Relaxed structures from a DFT study of one Hf atom on free-standing pristine monolayer 1T-PtS2

They can include metastable forms and reference structures, such as a clean host or a free molecule. Learned potentials proposed many of the starting structures, and made any amorphous part.

A slab (HfPt16S32), relaxed in r2SCAN+rVV10:
49
Lattice="14.0943 0 0 -7.0471 12.206 0 0 0 16" pbc="T T F"
S 0.901 2.569 6.041
S 4.419 2.556 6.004
S 7.885 2.614 6
S 6.202 5.528 6
S 2.646 5.596 6.034
S 4.417 8.613 5.999
S -4.375 11.708 6.041
S -0.882 11.706 6.034
S 2.617 11.731 5.998
S 6.242 11.746 6.021
S 11.48 2.549 6.069
S -0.867 5.615 6.074
S 9.71 5.61 6.075
S -2.622 8.654 6.073
S 0.907 8.665 6.078
S 7.943 8.674 6.069
Pt 4.406 10.687 7.151
Pt -0.834 1.544 7.311
Pt 2.669 1.545 7.274
Pt 6.17 1.547 7.265
Pt 9.682 1.543 7.265
Pt -2.625 4.589 7.318
Pt 0.896 4.59 7.308
Pt 4.421 4.577 7.266
Pt 7.946 4.592 7.312
Pt -4.389 7.645 7.318
Pt -0.861 7.645 7.324
Pt 2.675 7.617 7.299
Pt 6.173 7.62 7.266
Pt -6.131 10.718 7.31
Pt -2.628 10.694 7.308
Pt 0.883 10.721 7.299
S 4.422 0.535 8.532
S 7.933 0.55 8.522
S 2.67 3.569 8.532
S 6.167 3.565 8.525
S 4.439 6.601 8.522
S 11.502 0.449 8.633
S 0.912 0.531 8.566
S -0.857 3.578 8.568
S 9.701 3.561 8.55
S -2.627 6.625 8.569
S 0.907 6.618 8.566
S 7.93 6.628 8.55
S -4.381 9.682 8.568
S -0.866 9.689 8.565
S 2.71 9.706 8.631
S 6.135 9.743 8.632
Hf 4.438 10.704 10.002

A slab (HfPt16S32, net moment 2 μB), relaxed in r2SCAN+rVV10:
49
Lattice="14.0943 0 0 -7.0471 12.206 0 0 0 16" pbc="T T F"
S 11.196 2.71 6.356
S -4.115 11.851 6.45
S 4.354 2.581 6.534
S 7.944 2.615 6.476
S 9.635 5.653 6.525
S -0.832 11.723 6.469
S -0.886 5.566 6.568
S 2.599 5.581 6.612
S 6.132 5.732 6.622
S -2.649 8.633 6.563
S 0.877 8.62 6.565
S 2.685 11.691 6.569
S 4.358 8.677 6.747
S 0.824 2.416 6.787
S 7.85 8.735 6.777
S 6.231 11.633 6.962
Pt 6.193 1.564 7.709
Pt 9.622 1.587 7.735
Pt 4.383 4.594 7.824
Pt 7.895 4.629 7.781
Pt 11.403 4.603 7.774
Pt -4.402 7.632 7.848
Pt -0.891 7.607 7.81
Pt -2.554 10.68 7.793
Pt 0.875 10.681 7.778
Pt 2.743 1.527 7.917
Pt 13.077 1.592 7.914
Pt 0.85 4.543 7.868
Pt 2.58 7.595 7.887
Pt 6.098 7.651 8.014
Pt 4.244 10.635 8.038
Pt -5.866 10.665 7.994
S 4.583 0.51 9.035
S 7.894 0.524 9.002
S 6.16 3.563 9.023
S 9.633 3.592 8.995
S -0.985 3.599 9.072
S 2.654 3.585 9.132
S -2.641 6.603 9.067
S 0.825 6.577 9.09
S 7.933 6.609 9.127
S -4.185 9.606 9.137
S -0.846 9.643 9.052
S 4.312 6.55 9.173
S 2.467 9.616 9.159
S 11.241 0.574 9.288
Hf 6.436 11.72 9.485
S 1.675 0.23 9.605
S 5.586 9.395 9.644

A slab (HfPt16S32), relaxed in r2SCAN+rVV10:
49
Lattice="14.0943 0 0 -7.0471 12.206 0 0 0 16" pbc="T T F"
S 0.918 2.574 5.998
S 4.48 2.568 6
S 7.849 2.568 6
S 11.41 2.574 5.998
S 2.645 5.615 6.034
S 6.164 5.599 6.003
S 9.684 5.615 6.034
S 4.394 8.638 6.039
S 7.935 8.638 6.039
S 6.164 11.631 6.019
S -0.883 5.586 6.079
S -2.637 8.647 6.073
S 0.872 8.647 6.073
S -4.419 11.694 6.068
S -0.883 11.696 6.074
S 2.654 11.694 6.068
Pt -0.883 1.546 7.15
Pt 2.656 1.548 7.266
Pt 6.164 1.526 7.311
Pt 9.673 1.548 7.266
Pt 0.909 4.579 7.3
Pt 4.415 4.587 7.265
Pt 7.914 4.587 7.265
Pt 11.419 4.579 7.3
Pt -4.407 7.633 7.307
Pt -0.883 7.627 7.324
Pt 2.641 7.633 7.307
Pt 6.164 7.619 7.273
Pt -2.647 10.683 7.317
Pt 0.881 10.683 7.317
Pt 4.414 10.654 7.308
Pt 7.915 10.654 7.308
S 4.394 0.522 8.55
S 7.934 0.522 8.55
S 2.671 3.559 8.523
S 6.164 3.581 8.524
S 9.658 3.559 8.523
S 4.412 6.607 8.531
S 7.916 6.607 8.531
S 0.797 0.519 8.63
S 11.531 0.519 8.63
S -0.883 3.504 8.632
S -2.656 6.61 8.566
S 0.89 6.61 8.566
S 6.164 9.649 8.564
S -4.407 9.658 8.567
S -0.883 9.667 8.569
S 2.641 9.658 8.567
Hf 13.211 1.508 10.002

A slab (HfPt16S32, net moment 2 μB), relaxed in r2SCAN+rVV10:
49
Lattice="14.0943 0 0 -7.0471 12.206 0 0 0 16" pbc="T T F"
Pt -0.884 2.304 6.291
S 1.294 2.734 6.635
S 11.033 2.735 6.632
S 6.166 11.507 6.908
S 4.413 2.509 6.966
S 7.915 2.509 6.965
S -0.882 5.573 6.953
S 2.656 5.62 6.969
S 6.164 5.605 6.958
S 9.673 5.62 6.968
S -2.648 8.63 7.008
S 0.883 8.63 7.008
S 4.402 8.665 7.032
S 7.928 8.665 7.033
S -4.408 11.649 7.008
S 2.643 11.649 7.007
S -0.883 11.667 7.008
Pt 2.671 1.507 8.2
Pt 6.164 1.502 8.24
Pt 9.658 1.508 8.197
Pt 0.912 4.563 8.17
Pt 4.411 4.566 8.2
Pt 7.917 4.566 8.199
Pt 11.416 4.564 8.169
Pt -0.883 7.6 8.237
Pt 6.164 7.614 8.249
Pt 2.642 7.615 8.254
Pt 9.687 7.614 8.254
Pt 4.391 10.649 8.3
Pt 7.939 10.648 8.301
Pt -2.64 10.655 8.263
Pt 0.875 10.655 8.263
Hf 13.214 1.192 8.546
S 2.653 3.548 9.432
S 9.676 3.548 9.43
S 4.402 0.495 9.5
S 7.928 0.495 9.499
S 6.164 3.548 9.459
S -0.883 3.587 9.47
S -2.631 6.571 9.481
S 0.866 6.571 9.482
S 4.408 6.577 9.48
S 7.921 6.576 9.479
S -4.383 9.634 9.537
S -0.882 9.635 9.511
S 2.618 9.635 9.536
S 6.164 9.625 9.547
S 1.111 0.422 9.709
S 11.22 0.424 9.705

A slab (HfPt16S32, net moment 2 μB), relaxed in r2SCAN+rVV10:
49
Lattice="14.0943 0 0 -7.0471 12.206 0 0 0 16" pbc="T T F"
S 1.13 2.68 5.966
S 4.41 8.362 5.968
S 4.429 2.518 6.137
S 2.659 5.585 6.114
S 6.199 5.585 6.137
S -0.886 5.576 6.182
S 9.715 5.578 6.205
S -2.635 8.641 6.163
S 7.94 8.648 6.151
S 0.894 8.659 6.182
S -4.401 11.686 6.151
S -0.854 11.684 6.205
S 6.149 11.707 6.153
S 8.042 2.477 6.279
S 11.382 2.474 6.398
S 2.667 11.792 6.398
Pt -0.804 1.597 7.329
Pt 4.381 10.579 7.331
Pt 2.69 1.547 7.366
Pt 6.175 1.511 7.439
Pt 0.917 4.586 7.383
Pt 4.429 4.563 7.359
Pt 7.945 4.577 7.439
Pt -4.396 7.628 7.417
Pt -0.875 7.625 7.419
Pt 2.653 7.592 7.383
Pt 6.171 7.576 7.366
Pt -6.152 10.672 7.401
Pt -2.638 10.673 7.416
Pt -2.638 4.58 7.488
Pt 0.88 10.675 7.488
Pt 9.645 1.552 7.762
S 2.678 3.567 8.611
S 4.416 6.577 8.612
S 0.911 0.495 8.702
S 4.407 0.5 8.67
S -0.814 3.553 8.652
S 6.166 3.56 8.665
S -2.633 6.636 8.679
S 0.881 6.612 8.677
S 7.937 6.614 8.67
S -0.897 9.642 8.679
S 2.682 9.608 8.653
S 6.193 9.644 8.702
S -4.402 9.661 8.655
S 7.796 0.466 8.813
S 9.661 3.695 8.812
Hf 5.381 12.152 9.026
S 10.648 0.976 10.034

A slab (HfPt16S32, net moment 2 μB), relaxed in r2SCAN+rVV10:
49
Lattice="14.0943 0 0 -7.0471 12.206 0 0 0 16" pbc="T T F"
Pt 3.728 10.292 6.292
S 4.445 8.191 6.634
S 2.268 11.963 6.635
S 6.332 11.796 6.909
S 0.863 2.537 7.035
S 4.394 2.539 6.961
S 7.951 2.571 6.967
S 11.494 2.568 7.009
S -0.867 5.601 7.01
S 2.627 5.57 6.971
S 6.2 5.603 6.966
S 9.715 5.612 7.009
S -2.632 8.659 7.01
S 0.897 8.658 6.954
S 7.968 8.674 7.008
S -4.421 11.689 7.034
S -0.912 11.7 6.971
Pt 6.171 1.541 8.202
Pt 9.69 1.562 8.2
Pt 4.418 4.577 8.201
Pt 7.947 4.591 8.241
Pt -0.857 7.645 8.239
Pt 2.67 7.608 8.171
Pt 6.195 7.614 8.199
Pt 0.875 10.717 8.171
Pt 2.654 1.535 8.252
Pt -0.86 1.554 8.303
Pt -2.624 4.595 8.264
Pt 0.893 4.585 8.257
Pt -4.382 7.64 8.264
Pt -6.134 10.688 8.302
Pt -2.632 10.69 8.256
Hf 4.692 10.85 8.544
S 7.932 0.526 9.433
S 4.419 6.609 9.432
S 0.913 0.53 9.549
S 4.431 0.532 9.482
S -0.869 3.597 9.538
S 2.675 3.575 9.482
S 6.176 3.568 9.461
S 9.701 3.567 9.5
S -2.621 6.627 9.512
S 0.908 6.646 9.483
S 7.937 6.622 9.499
S -4.37 9.659 9.538
S -0.84 9.673 9.483
S 2.618 9.651 9.471
S 11.409 0.754 9.708
S 6.353 9.508 9.706

A slab (HfPt16S32, net moment 2 μB), relaxed in r2SCAN+rVV10:
49
Lattice="14.0943 0 0 -7.0471 12.206 0 0 0 16" pbc="T T F"
S 11.26 2.699 6.289
S 6.204 11.458 6.29
S 2.606 11.679 6.448
S 4.358 2.535 6.513
S 7.889 2.549 6.458
S 0.899 2.556 6.528
S 2.61 5.562 6.513
S 6.14 5.581 6.483
S 9.677 5.587 6.496
S -2.657 8.64 6.535
S 0.845 8.633 6.514
S 4.388 8.613 6.458
S 7.913 8.642 6.496
S -0.912 11.676 6.514
S -0.9 5.598 6.563
S -4.413 11.682 6.564
Hf 12.92 1.36 7.455
Pt 6.151 1.518 7.74
Pt 9.653 1.521 7.694
Pt 7.901 4.569 7.732
Pt 2.626 7.623 7.74
Pt 6.143 7.614 7.732
Pt 0.865 10.674 7.745
Pt 4.38 10.655 7.695
Pt 2.644 1.491 7.826
Pt 0.849 4.599 7.826
Pt 4.376 4.564 7.757
Pt 11.418 4.594 7.797
Pt -0.899 7.631 7.794
Pt 9.666 7.618 7.754
Pt 7.924 10.646 7.797
Pt -2.652 10.668 7.794
S 4.431 0.509 9.026
S 7.94 0.52 8.962
S 6.151 3.55 8.986
S 9.645 3.535 8.987
S 2.622 3.55 9.043
S -2.68 6.604 9.029
S 0.892 6.638 9.025
S 4.386 6.608 8.986
S 7.898 6.597 8.987
S -4.431 9.637 9.03
S 6.12 9.641 8.988
S -0.875 9.669 9.035
S 2.656 9.672 8.962
S 11.281 0.413 9.09
S 1.252 0.245 9.364
S -0.925 4.015 9.363
Pt -0.211 1.914 9.711

A slab (HfPt16S32), relaxed in r2SCAN+rVV10:
49
Lattice="14.0943 0 0 -7.0471 12.206 0 0 0 16" pbc="T T F"
S 7.923 2.546 6.006
S 4.457 2.604 6.001
S 11.44 2.56 6.041
S 6.14 5.519 6.002
S 9.696 5.586 6.035
S 7.925 8.602 5.998
S -4.368 11.722 5.999
S -0.871 11.697 6.035
S 2.623 11.699 6.041
S 6.101 11.735 6.02
S 0.863 2.539 6.069
S -0.885 5.606 6.075
S 2.633 5.601 6.076
S 0.869 8.644 6.075
S -2.658 8.655 6.079
S 4.398 8.664 6.069
Pt -6.159 10.676 7.151
Pt 2.66 1.533 7.267
Pt 6.172 1.537 7.267
Pt 9.673 1.536 7.275
Pt 13.176 1.535 7.31
Pt 0.873 4.579 7.319
Pt 4.396 4.582 7.314
Pt 7.921 4.567 7.268
Pt 11.446 4.58 7.309
Pt -0.892 7.635 7.326
Pt 2.637 7.635 7.319
Pt 6.169 7.61 7.267
Pt 9.667 7.607 7.3
Pt -2.635 10.711 7.3
Pt 0.875 10.684 7.309
Pt 4.378 10.708 7.31
S 4.409 0.54 8.524
S 7.92 0.525 8.534
S 6.175 3.555 8.527
S 9.672 3.559 8.534
S 7.903 6.593 8.524
S 0.84 0.438 8.631
S 11.431 0.521 8.565
S -0.895 3.567 8.568
S 2.641 3.551 8.552
S -2.66 6.609 8.567
S 0.875 6.615 8.571
S 4.412 6.618 8.551
S -4.462 9.697 8.631
S -0.886 9.68 8.567
S 2.629 9.672 8.568
S 6.207 9.734 8.631
Hf 7.903 10.695 10.002
